Relaxed structures: Fd-3m ZnCr2O4(111) on R-3 CaPdF6(01-12)

2 cells of ZnCr2O4(111) on 2 of CaPdF6(01-12), with [10-1] along [01-1-1]; the film is strained by −0.7% and −2.8% in the plane and +1.3% along its normal. The learned potential PET-MAD placed the film on the substrate, for up to three pairs of terminations. DFT then relaxed up to 6 Å on each side of the interface, with the rest of the substrate held and the rest of the film rigid, and the same atoms of each slab alone.

The interface (10 Ca, 32 Cr, 60 F, 64 O, 10 Pd and 16 Zn atoms), relaxed in r2SCAN+rVV10:
192
Lattice="0 5.7043 0 -10.1161 0 0 0 0 53.76" pbc="T T F"
F -6.681 5.679 6.806
F -1.623 5.679 6.806
F -9.078 0.579 7.823
F -4.02 0.579 7.823
F -8.258 3.657 7.798
F -3.2 3.657 7.798
Pd -7.537 5.327 8.439
Pd -2.479 5.327 8.439
Ca -10.022 2.443 8.566
Ca -4.964 2.443 8.566
F -6.835 1.287 9.082
F -1.777 1.287 9.082
F -6.002 4.363 9.05
F -0.944 4.363 9.05
F -8.384 4.961 10.154
F -3.326 4.961 10.154
F -9.229 2.137 10.596
F -4.171 2.137 10.596
F -5.749 0.155 11.641
F -0.691 0.155 11.641
F -6.587 2.762 11.591
F -1.529 2.762 11.591
Pd -5.058 1.829 12.264
Pd 0 1.829 12.264
Ca -7.587 4.681 12.264
Ca -2.529 4.681 12.264
F -8.572 0.909 12.923
F -3.514 0.909 12.923
F -9.428 3.507 12.876
F -4.369 3.507 12.876
F -5.913 1.52 13.948
F -0.855 1.52 13.948
F -6.732 4.38 14.342
F -1.674 4.38 14.342
F -8.276 2.394 15.414
F -3.218 2.394 15.414
F -9.131 4.991 15.367
F -4.073 4.991 15.367
Ca -5.058 1.219 16.026
Ca 0 1.219 16.026
Pd -7.587 4.071 16.026
Pd -2.529 4.071 16.026
F -6.899 0.045 16.639
F -1.84 0.045 16.639
F -6.043 3.152 16.686
F -0.985 3.152 16.686
F -8.442 3.762 17.711
F -3.384 3.762 17.711
F -9.261 0.919 18.105
F -4.203 0.919 18.105
F -6.602 1.529 19.129
F -1.544 1.529 19.129
F -5.747 4.636 19.177
F -0.689 4.636 19.177
Pd -5.057 0.597 19.782
Pd -0.007 0.621 19.76
Ca -7.589 3.458 19.816
Ca -2.475 3.445 19.879
F -9.47 2.315 20.36
F -4.332 2.254 20.422
F -3.537 5.343 20.426
F -8.601 5.386 20.443
F -0.974 0.407 21.363
F -5.899 0.229 21.469
F -6.898 2.925 21.917
F -1.741 3.468 22.167
F -2.96 0.488 22.991
F -8.61 1.021 23.011
F -9.151 3.668 23.032
F -4.258 3.356 23.139
Ca -0.521 5.395 23.364
Ca -4.996 5.434 23.45
Pd -7.702 2.582 23.637
Pd -2.599 2.511 23.696
F -6.277 1.423 24.238
F -6.785 4.169 24.296
F -0.966 1.728 24.388
F -1.961 4.345 24.955
F -3.5 1.624 25.216
F -8.435 2.235 25.384
O -9.636 5.19 25.401
Zn -8.225 0.345 26.286
Cr -0.7 4.393 26.431
Zn -2.627 1.484 26.952
O -1.601 3.01 27.538
O -6.827 0.357 27.591
O -1.623 5.615 27.552
O -4.285 4.268 27.749
O -9.291 1.403 27.817
O -4.343 1.492 27.756
O -9.451 4.295 27.751
Cr -5.177 0.047 28.662
Cr -2.614 4.313 28.716
Cr -0.071 0.014 28.831
Cr -5.003 2.864 28.765
Cr -0.057 2.863 28.779
Cr -7.688 1.35 28.887
O -5.982 1.501 29.812
O -0.973 4.29 29.83
O -3.512 3.009 29.93
O -5.838 4.303 29.901
O -3.56 5.602 29.896
O -8.6 0.122 30.015
O -0.795 1.457 29.981
O -8.605 2.753 29.981
Zn -2.613 1.415 30.626
Zn -7.616 4.264 30.631
Cr -9.379 1.456 31.229
Cr -4.315 4.315 31.183
Zn -6.009 1.446 31.769
Zn -0.957 4.294 31.771
O -10.104 0.128 32.463
O -7.836 1.413 32.457
O -0.031 2.751 32.496
O -5.046 2.98 32.463
O -2.778 4.266 32.457
O -5.089 5.603 32.496
O -2.603 1.415 32.58
O -7.661 4.268 32.58
Cr -0.931 1.423 33.636
Cr -8.52 2.85 33.637
Cr -3.461 2.85 33.636
Cr -5.99 4.275 33.636
Cr -8.519 5.702 33.636
Cr -3.462 5.702 33.637
O -9.377 1.432 34.692
O -4.319 4.284 34.692
O -1.833 0.097 34.776
O -4.144 1.434 34.816
O -1.875 2.719 34.808
O -6.891 2.949 34.776
O -9.202 4.286 34.816
O -6.933 5.571 34.808
Zn -5.966 1.403 35.488
Zn -0.908 4.255 35.488
Cr -2.604 1.401 36.065
Cr -7.662 4.254 36.065
Zn -9.359 1.398 36.643
Zn -4.301 4.25 36.643
O -3.333 0.082 37.321
O -1.065 1.368 37.315
O -8.392 2.934 37.321
O -6.123 4.22 37.315
O -5.948 1.37 37.438
O -3.376 2.705 37.355
O -0.89 4.222 37.438
O -8.434 5.557 37.355
Cr -4.277 1.377 38.494
Cr -6.806 2.804 38.494
Cr -1.749 2.804 38.495
Cr -9.335 4.229 38.494
Cr -6.807 5.657 38.495
Cr -1.748 5.656 38.494
O -5.178 0.051 39.634
O -2.606 1.386 39.55
O -0.12 2.903 39.634
O -7.664 4.238 39.55
O -7.489 1.388 39.674
O -5.22 2.673 39.666
O -2.431 4.24 39.674
O -0.162 5.526 39.666
Zn -9.303 1.363 40.368
Zn -4.256 4.208 40.392
Cr -0.89 4.215 40.889
Cr -5.959 1.326 40.964
Zn -2.664 1.448 41.502
Zn -7.655 4.269 41.477
O -1.631 5.612 42.05
O -6.705 0.055 42.231
O -6.796 2.687 42.176
O -1.701 2.981 42.164
O -9.47 4.223 42.184
O -9.262 1.42 42.334
O -4.433 1.404 42.274
O -4.231 4.204 42.405
Cr -2.535 4.427 43.243
Cr -5.286 2.87 43.324
Cr -0.065 5.684 43.253
Cr -7.614 1.331 43.408
Cr -0.13 2.84 43.36
Cr -5.024 0.02 43.663
O -0.845 1.385 44.326
O -0.95 4.297 44.325
O -5.974 1.459 44.415
O -5.788 4.221 44.524
O -8.585 0.057 44.574
O -3.355 5.486 44.558
O -8.658 2.632 44.72
Zn -7.59 4.176 44.883
Zn -1.923 0.174 45.7
Cr -9.597 1.285 45.675
O -0.556 0.621 46.913

The strained slab of Fd-3m ZnCr2O4(111) alone (32 Cr, 64 O and 16 Zn atoms), relaxed in r2SCAN+rVV10:
112
Lattice="0 5.7043 0 -10.1161 0 0 0 0 35.84" pbc="T T F"
O -9.415 5.301 7.125
Zn -8.058 0.036 8.318
Cr -0.434 4.606 8.26
Zn -2.46 1.644 9.172
O -1.455 0.053 9.444
O -1.403 3.177 9.372
O -6.649 0.368 9.469
O -4.26 1.63 9.471
O -9.092 1.518 9.639
O -9.217 4.421 9.587
O -4.08 4.411 9.588
Cr -4.982 0.164 10.503
Cr -9.97 2.982 10.628
Cr -4.842 3.01 10.623
Cr -2.422 4.44 10.578
Cr -9.998 0.143 10.695
Cr -7.498 1.468 10.733
O -3.366 0.039 11.743
O -5.796 1.607 11.66
O -0.765 4.41 11.684
O -0.607 1.584 11.823
O -8.408 2.878 11.828
O -3.326 3.12 11.774
O -5.642 4.443 11.768
O -8.411 0.246 11.864
Zn -2.425 1.544 12.504
Zn -7.421 4.39 12.491
Cr -4.12 4.443 13.036
Cr -9.181 1.583 13.086
Zn -5.812 1.571 13.613
Zn -0.761 4.42 13.628
O -9.908 0.255 14.318
O -7.639 1.54 14.312
O -4.85 3.107 14.318
O -2.581 4.392 14.312
O -4.893 0.025 14.351
O -2.406 1.542 14.435
O -9.95 2.877 14.351
O -7.464 4.394 14.435
Cr -8.322 0.124 15.491
Cr -3.265 0.124 15.492
Cr -0.735 1.549 15.491
Cr -8.323 2.977 15.492
Cr -3.264 2.976 15.491
Cr -5.793 4.402 15.491
O -9.181 1.558 16.547
O -4.123 4.411 16.547
O -1.636 0.223 16.631
O -6.694 3.075 16.631
O -3.948 1.56 16.671
O -1.678 2.846 16.663
O -9.006 4.412 16.671
O -6.737 5.698 16.663
Zn -5.77 1.53 17.343
Zn -0.712 4.382 17.343
Cr -2.408 1.528 17.92
Cr -7.466 4.38 17.92
Zn -9.162 1.524 18.498
Zn -4.104 4.376 18.498
O -3.137 0.209 19.176
O -0.868 1.494 19.17
O -3.18 2.832 19.209
O -8.195 3.061 19.176
O -5.926 4.346 19.17
O -8.238 5.684 19.209
O -5.751 1.496 19.294
O -0.693 4.348 19.294
Cr -1.551 0.079 20.349
Cr -4.08 1.504 20.349
Cr -6.609 2.931 20.349
Cr -9.138 4.356 20.349
Cr -6.61 0.079 20.35
Cr -1.552 2.931 20.35
O -2.41 1.513 21.405
O -7.468 4.365 21.405
O -4.981 0.178 21.489
O -7.293 1.515 21.529
O -5.024 2.8 21.521
O -10.039 3.03 21.489
O -2.235 4.367 21.529
O -10.082 5.652 21.521
Zn -9.106 1.489 22.223
Zn -4.059 4.334 22.247
Cr -0.693 4.341 22.744
Cr -5.763 1.453 22.819
Zn -7.459 4.396 23.332
Zn -2.467 1.575 23.357
O -1.435 0.035 23.904
O -6.6 2.813 24.031
O -1.504 3.108 24.019
O -9.274 4.35 24.039
O -6.509 0.181 24.086
O -4.237 1.53 24.129
O -9.065 1.547 24.189
O -4.035 4.331 24.26
Cr -9.985 0.106 25.108
Cr -2.339 4.553 25.098
Cr -10.05 2.966 25.215
Cr -5.09 2.997 25.18
Cr -7.417 1.457 25.263
Cr -4.828 0.147 25.518
O -0.648 1.511 26.181
O -0.754 4.424 26.18
O -5.778 1.585 26.27
O -8.388 0.184 26.429
O -5.591 4.348 26.379
O -3.158 5.612 26.413
O -8.461 2.759 26.575
Zn -7.394 4.302 26.738
Cr -9.401 1.412 27.53
Zn -1.726 0.301 27.554
O -0.359 0.747 28.768

The strained slab of Fd-3m ZnCr2O4(111) alone (32 Cr, 64 O and 16 Zn atoms), relaxed in r2SCAN+rVV10:
112
Lattice="0 5.7043 0 -10.1161 0 0 0 0 35.84" pbc="T T F"
O -9.225 5.652 7.073
Cr -9.227 1.242 8.252
Zn -8.919 4.326 8.316
Zn -2.501 1.547 9.146
O -8.527 2.828 9.333
O -0.626 1.554 9.402
O -3.462 0.019 9.513
O -3.441 3.089 9.54
O -8.412 0.18 9.588
O -5.845 1.577 9.626
O -0.736 4.421 9.585
Cr -2.487 4.416 10.541
Cr -4.941 0.231 10.643
Cr -7.502 1.587 10.604
Cr -4.93 2.9 10.648
Cr -10.069 2.986 10.632
Cr -10.063 0.127 10.677
O -4.166 4.421 11.649
O -9.194 1.576 11.694
O -1.585 0.044 11.761
O -6.61 0.288 11.783
O -6.617 2.921 11.757
O -1.553 3.107 11.776
O -9.394 4.402 11.842
O -4.324 1.56 11.884
Zn -2.457 1.58 12.517
Zn -7.561 4.451 12.476
Cr -5.911 1.61 13.071
Cr -0.841 4.447 13.054
Zn -9.261 1.617 13.629
Zn -4.204 4.468 13.604
O -0.115 0.08 14.318
O -7.442 1.647 14.311
O -5.173 2.933 14.318
O -2.384 4.499 14.311
O -5.13 0.31 14.351
O -2.559 1.645 14.435
O -0.072 3.162 14.351
O -7.617 4.497 14.435
Cr -6.758 0.21 15.491
Cr -1.701 0.211 15.49
Cr -4.23 1.638 15.49
Cr -6.759 3.063 15.49
Cr -1.7 3.063 15.491
Cr -9.288 4.49 15.49
O -5.9 1.629 16.546
O -0.842 4.481 16.546
O -8.387 0.112 16.63
O -3.329 2.964 16.63
O -3.286 0.341 16.663
O -1.017 1.627 16.67
O -8.344 3.194 16.663
O -6.075 4.479 16.67
Zn -9.311 1.657 17.342
Zn -4.253 4.509 17.342
Cr -2.557 1.659 17.919
Cr -7.615 4.511 17.919
Zn -5.919 1.663 18.497
Zn -0.861 4.515 18.497
O -6.886 0.126 19.176
O -1.785 0.355 19.209
O -4.097 1.693 19.169
O -1.828 2.978 19.176
O -6.843 3.208 19.209
O -9.155 4.545 19.169
O -9.33 1.691 19.293
O -4.272 4.543 19.293
Cr -8.472 0.256 20.348
Cr -3.413 0.256 20.349
Cr -0.885 1.683 20.348
Cr -8.471 3.108 20.349
Cr -3.414 3.108 20.348
Cr -5.943 4.535 20.348
O -2.555 1.674 21.404
O -7.613 4.526 21.404
O -5.042 0.157 21.488
O -10.057 0.387 21.521
O -7.788 1.672 21.528
O -10.1 3.009 21.488
O -4.999 3.239 21.521
O -2.73 4.524 21.528
Zn -5.962 1.702 22.237
Zn -0.912 4.551 22.222
Cr -9.32 1.72 22.794
Cr -4.274 4.556 22.763
Zn -7.741 4.564 23.328
Zn -2.627 1.719 23.361
O -5.888 4.556 23.901
O -3.6 0.186 24.021
O -0.796 1.736 23.993
O -8.612 0.407 24.08
O -8.6 3.013 24.089
O -3.559 3.235 24.117
O -5.926 1.722 24.218
O -0.999 4.5 24.208
Cr -5.287 0.195 25.144
Cr -0.134 0.305 25.143
Cr -0.098 3.132 25.227
Cr -5.279 3.239 25.172
Cr -2.723 4.613 25.235
Cr -7.724 1.716 25.42
O -1.769 0.228 26.223
O -4.364 4.584 26.179
O -6.723 0.408 26.318
O -9.486 1.711 26.27
O -6.732 3.035 26.329
O -9.544 4.584 26.418
O -1.67 3.266 26.737
Zn -7.673 4.578 26.69
Zn -1.246 1.672 27.638
Cr -0.983 4.779 27.566
O -0.917 0.296 28.84
